Relaxed structures from a DFT study of one Fe atom on free-standing monolayer 1H-MoTe2 with two Te vacancies, one in each face and as close as they can be

They can include metastable forms and reference structures, such as a clean host or a free molecule. Learned potentials proposed many of the starting structures, and made any amorphous part.

A slab (FeMo21Te40), relaxed in r2SCAN+rVV10:
62
Lattice="15.928 3.0653 0 -10.6187 12.2614 0 0 0 18" pbc="T T F"
Te -1.72 3.041 7.175
Te 5.274 3.038 7.241
Te 8.885 3.075 7.24
Te -3.529 6.129 7.223
Te 0.011 6.131 7.231
Te 3.511 6.076 7.241
Te 7.07 6.113 7.224
Te 10.633 6.13 7.224
Te -5.317 9.211 7.227
Te -1.759 9.216 7.231
Te 1.801 9.232 7.239
Te 5.302 9.195 7.23
Te 8.839 9.206 7.22
Te -3.584 12.279 7.245
Te 0.025 12.293 7.235
Te 7.068 12.316 7.178
Te 1.667 2.9 7.262
Te 12.55 3.112 7.258
Te -7.271 12.254 7.258
Te 3.646 12.38 7.254
Mo 5.22 1.01 9.034
Mo 3.484 4.012 9.033
Mo -3.514 4.071 9.009
Mo -0.024 4.072 9.025
Mo 7.075 4.072 9.025
Mo 10.682 4.105 9.025
Mo 14.414 4.112 9.026
Mo 5.297 7.129 9.02
Mo -5.31 7.154 9.013
Mo -1.763 7.159 9.018
Mo 1.773 7.166 9.025
Mo 8.844 7.152 9.014
Mo -7.114 10.209 9.023
Mo -3.546 10.226 9.023
Mo 0.019 10.245 9.025
Mo 7.067 10.244 9.009
Mo 3.58 10.27 9.026
Mo -1.77 13.292 9.027
Mo 1.815 13.318 9.024
Mo 5.442 13.492 9.024
Mo 1.419 0.818 9.068
Te 1.673 2.925 10.809
Te -1.741 3.039 10.825
Te 5.281 3.045 10.819
Te 8.884 3.077 10.81
Te 12.551 3.107 10.799
Te -3.533 6.126 10.804
Te 0.005 6.136 10.815
Te 3.517 6.087 10.809
Te 7.075 6.12 10.813
Te 10.63 6.145 10.807
Te -5.315 9.199 10.812
Te -1.76 9.212 10.812
Te 1.8 9.231 10.813
Te 5.313 9.19 10.805
Te 8.838 9.206 10.801
Te -7.248 12.246 10.812
Te -3.577 12.273 10.81
Te 0.024 12.292 10.817
Te 7.058 12.3 10.82
Te 3.645 12.385 10.802
Fe 5.074 15.192 10.751

A slab (FeMo21Te40), relaxed in r2SCAN+rVV10:
62
Lattice="15.928 3.0653 0 -10.6187 12.2614 0 0 0 18" pbc="T T F"
Te 1.755 3.015 7.178
Te 5.34 3.047 7.231
Te 8.936 3.055 7.241
Te -3.506 6.071 7.246
Te 0.018 6.104 7.227
Te 3.563 6.104 7.221
Te 7.126 6.118 7.225
Te 10.686 6.101 7.24
Te -5.323 9.189 7.236
Te -1.767 9.183 7.231
Te 1.792 9.193 7.224
Te 5.329 9.195 7.225
Te 8.849 9.209 7.241
Te -3.56 12.258 7.239
Te 0.02 12.257 7.231
Te 3.563 12.303 7.175
Te -1.641 2.891 7.256
Te 12.61 3.046 7.261
Te -7.209 12.281 7.255
Te 6.985 12.364 7.258
Mo 1.549 1.02 9.025
Mo 5.27 1.018 9.026
Mo -3.457 4.003 9.033
Mo 0.052 4.048 9.023
Mo 3.549 4.05 9.009
Mo 7.132 4.076 9.02
Mo 10.739 4.064 9.032
Mo -5.291 7.135 9.028
Mo -1.747 7.13 9.023
Mo 1.795 7.138 9.013
Mo 5.338 7.136 9.015
Mo 8.891 7.143 9.026
Mo -7.105 10.226 9.025
Mo -3.547 10.209 9.026
Mo 0.017 10.208 9.019
Mo 3.568 10.234 9.01
Mo 7.058 10.25 9.026
Mo -1.756 13.267 9.025
Mo 1.822 13.257 9.024
Mo 5.187 13.478 9.026
Mo 14.538 3.874 9.066
Te -1.645 2.913 10.811
Te 1.773 3.015 10.82
Te 12.587 3.039 10.808
Te 5.339 3.059 10.805
Te 8.925 3.055 10.809
Te -3.504 6.079 10.81
Te 0.027 6.111 10.812
Te 3.563 6.104 10.802
Te 7.117 6.119 10.814
Te 10.678 6.103 10.819
Te -5.321 9.189 10.818
Te -1.762 9.184 10.813
Te 1.797 9.191 10.805
Te 5.318 9.186 10.808
Te 8.848 9.207 10.811
Fe -10.36 12.113 10.751
Te -7.212 12.278 10.803
Te -3.558 12.257 10.814
Te 0.02 12.25 10.815
Te 3.575 12.286 10.825
Te 6.988 12.367 10.8

A slab (FeMo21Te40, net moment 2 μB), relaxed in r2SCAN+rVV10:
62
Lattice="15.928 3.0653 0 -10.6187 12.2614 0 0 0 18" pbc="T T F"
Te 0.025 6.283 7.113
Te -7.142 12.148 7.133
Te 7.204 12.239 7.092
Te -0.052 12.297 7.139
Te 5.194 3.044 7.206
Te 8.784 3.083 7.195
Te 12.389 3.12 7.222
Te 3.471 6.114 7.232
Te 7.019 6.143 7.217
Te 10.601 6.147 7.189
Te -3.489 6.151 7.172
Te -5.236 9.161 7.183
Te -1.741 9.246 7.222
Te 8.866 9.194 7.222
Te 1.837 9.342 7.224
Te 5.299 9.268 7.212
Te -3.594 12.294 7.222
Te 1.553 2.812 7.337
Te -1.752 3.036 7.33
Te 3.715 12.629 7.309
Mo 1.653 0.349 9
Mo 5.194 1.009 9
Fe -0.329 1.804 9
Mo 14.452 2.863 9
Mo 3.433 4.018 9
Mo 6.997 4.076 9
Mo 10.525 4.135 9
Mo -0.027 4.406 9
Mo -5.243 7.143 9
Mo 8.834 7.139 9
Mo -1.73 7.172 9
Mo 1.733 7.248 9
Mo 5.258 7.196 9
Mo 12.315 7.228 9
Mo -6.998 10.125 9
Mo -3.541 10.235 9
Mo 7.097 10.247 9
Mo 0.022 10.319 9
Mo 3.614 10.395 9
Mo -1.78 13.305 9
Mo 1.587 13.301 9
Mo 5.84 13.441 9
Te 1.553 2.812 10.662
Te -1.751 3.036 10.67
Te 3.715 12.629 10.69
Te 5.194 3.044 10.794
Te 8.784 3.083 10.805
Te 12.389 3.12 10.778
Te 3.471 6.114 10.768
Te 7.019 6.143 10.783
Te 10.601 6.147 10.811
Te -3.489 6.151 10.828
Te -5.236 9.161 10.817
Te -1.741 9.246 10.778
Te 8.866 9.194 10.778
Te 1.837 9.342 10.775
Te 5.299 9.268 10.788
Te -3.594 12.294 10.777
Te 0.025 6.283 10.887
Te -7.142 12.148 10.866
Te 7.205 12.239 10.908
Te -0.052 12.297 10.86

A slab (FeMo21Te40), relaxed in r2SCAN+rVV10:
62
Lattice="15.928 3.0653 0 -10.6187 12.2614 0 0 0 18" pbc="T T F"
Te 5.293 3.08 7.225
Te 8.853 3.096 7.22
Te 12.433 3.075 7.178
Te -3.533 6.112 7.239
Te 0.006 6.12 7.236
Te 3.521 6.121 7.241
Te 7.06 6.174 7.225
Te 10.612 6.164 7.231
Te -5.323 9.213 7.231
Te -1.767 9.202 7.231
Te 1.798 9.252 7.246
Te 5.295 9.266 7.24
Te 8.807 9.274 7.241
Te -7.134 12.258 7.175
Te -3.555 12.279 7.223
Te 0.007 12.287 7.227
Te -1.729 2.94 7.255
Te 1.721 2.929 7.259
Te 3.619 12.457 7.257
Te 6.978 12.459 7.261
Mo 1.655 0.815 9.026
Mo 5.274 1.035 9.01
Mo 14.264 3.894 9.025
Mo 3.515 4.05 9.026
Mo -0.001 4.058 9.025
Mo 7.072 4.118 9.015
Mo 10.639 4.111 9.009
Mo -1.765 7.148 9.026
Mo 12.404 7.118 9.026
Mo -5.309 7.169 9.025
Mo 1.769 7.174 9.027
Mo 5.29 7.19 9.026
Mo 8.826 7.201 9.02
Mo -3.546 10.235 9.018
Mo 0.001 10.246 9.023
Mo -7.09 10.273 9.024
Mo 3.565 10.328 9.033
Mo 7.032 10.33 9.032
Mo -1.777 13.309 9.013
Mo 1.771 13.345 9.023
Mo 5.298 13.715 9.066
Fe -0.008 0.294 10.751
Te -1.725 2.939 10.803
Te 1.716 2.93 10.8
Te 5.307 3.075 10.808
Te 8.854 3.096 10.802
Te 12.424 3.09 10.821
Te -3.534 6.114 10.813
Te 0.005 6.121 10.818
Te 3.524 6.121 10.81
Te 7.064 6.166 10.813
Te 10.602 6.157 10.805
Te -5.316 9.216 10.814
Te -1.77 9.206 10.812
Te 1.79 9.249 10.81
Te 5.297 9.258 10.819
Te 8.813 9.264 10.809
Te -7.125 12.276 10.825
Te -3.555 12.284 10.804
Te -0.003 12.291 10.812
Te 3.602 12.442 10.811
Te 6.997 12.443 10.808

A slab (FeMo21Te40), relaxed in r2SCAN+rVV10:
62
Lattice="15.928 3.0653 0 -10.6187 12.2614 0 0 0 18" pbc="T T F"
Te 12.207 3.011 6.877
Te 7.228 12.258 6.924
Te -7.14 12.202 7.048
Te -0.094 12.206 6.991
Te 5.205 3.048 7.129
Te 8.761 3.069 7.07
Te 7.035 6.139 7.11
Te 10.652 6.17 7.093
Te -5.215 9.15 7.052
Te -1.728 9.14 7.132
Te 1.81 9.235 7.112
Te 5.299 9.243 7.063
Te 8.872 9.186 7.088
Te -3.592 12.256 7.099
Te 3.684 12.559 7.057
Te 0.005 6.032 7.191
Te -3.469 6.058 7.157
Te 3.479 6.059 7.167
Te 1.596 2.798 7.368
Te -1.73 2.653 7.612
Mo 14.391 2.807 8.513
Mo 10.547 4.139 8.834
Mo 7.085 10.262 8.84
Mo 3.601 10.374 8.828
Mo 1.583 13.312 8.765
Mo 5.81 13.51 8.758
Mo 7.02 4.076 8.898
Mo -5.273 7.15 8.886
Mo 8.849 7.143 8.888
Mo 1.753 7.181 8.937
Mo 5.273 7.196 8.891
Mo -6.978 10.162 8.854
Mo -3.519 10.202 8.885
Mo 0.024 10.266 8.884
Mo -5.379 13.261 8.903
Mo -1.778 13.268 8.859
Mo 1.686 0.457 8.961
Mo 3.482 3.996 8.977
Mo -1.732 7.121 8.971
Mo 12.335 7.156 9.024
Mo -0.031 4.161 9.155
Fe -0.508 1.552 9.824
Te 3.721 12.668 10.412
Te 12.523 3.195 10.456
Te 5.296 9.304 10.641
Te 5.285 3.025 10.726
Te 8.838 3.057 10.656
Te 3.523 6.123 10.708
Te 10.554 6.104 10.732
Te 7.036 6.151 10.673
Te -5.249 9.173 10.692
Te -1.73 9.235 10.694
Te 8.83 9.217 10.651
Te 1.856 9.329 10.654
Te -3.549 12.263 10.666
Te 0.003 12.305 10.693
Te 7.162 12.305 10.698
Te 1.71 2.794 10.789
Te -3.565 6.185 10.76
Te 0.054 6.258 10.847
Te -7.079 12.14 10.758
Te -1.842 3.37 11.123

A slab (FeMo21Te40), relaxed in r2SCAN+rVV10:
62
Lattice="15.928 3.0653 0 -10.6187 12.2614 0 0 0 18" pbc="T T F"
Te -6.895 12.136 7.01
Te -1.744 2.945 7.079
Te 5.272 3.038 7.133
Te -3.497 6.041 7.145
Te 0.047 6.148 7.084
Te 10.563 6.105 7.146
Te -5.221 9.107 7.138
Te -0.069 12.208 7.125
Te 7.124 12.43 7.114
Te 1.721 2.809 7.151
Te 8.775 3.039 7.231
Te 12.223 3.052 7.154
Te 3.52 6.128 7.189
Te 7.011 6.185 7.177
Te -1.733 9.143 7.185
Te 8.814 9.234 7.208
Te 1.844 9.306 7.223
Te 5.262 9.376 7.199
Te -3.517 12.213 7.153
Te 3.665 12.8 7.391
Fe -0.153 1.47 8.582
Mo 2.064 0.546 8.908
Mo 3.511 3.999 8.927
Mo -0.024 4.135 8.876
Mo 12.348 7.036 8.916
Mo -1.716 7.057 8.941
Mo -5.27 13.261 8.949
Mo 6.964 4.111 8.96
Mo 10.558 4.104 9.001
Mo -5.239 7.105 8.955
Mo 8.821 7.141 8.966
Mo 1.749 7.161 8.96
Mo 5.269 7.263 8.968
Mo -6.944 10.176 8.951
Mo -3.526 10.173 8.962
Mo 0.001 10.23 8.98
Mo 7.047 10.375 8.969
Mo 3.575 10.486 8.998
Mo -1.798 13.188 8.986
Mo 1.453 13.306 9.032
Mo 5.852 13.856 8.97
Mo 13.965 3.004 9.136
Te -1.74 2.644 10.515
Te 1.675 2.772 10.581
Te 8.726 3.046 10.734
Te -3.476 6.001 10.731
Te 3.509 6.091 10.715
Te -1.748 9.108 10.737
Te 8.827 9.237 10.719
Te 1.831 9.271 10.737
Te 3.696 12.794 10.669
Te 5.234 3.038 10.757
Te 0.025 6.059 10.775
Te 10.598 6.147 10.78
Te 7.013 6.178 10.753
Te -5.228 9.106 10.776
Te 5.282 9.358 10.761
Te -3.554 12.206 10.779
Te 7.147 12.43 10.813
Te -6.942 12.153 10.864
Te -0.119 12.163 10.872
Te 12.063 2.995 10.99
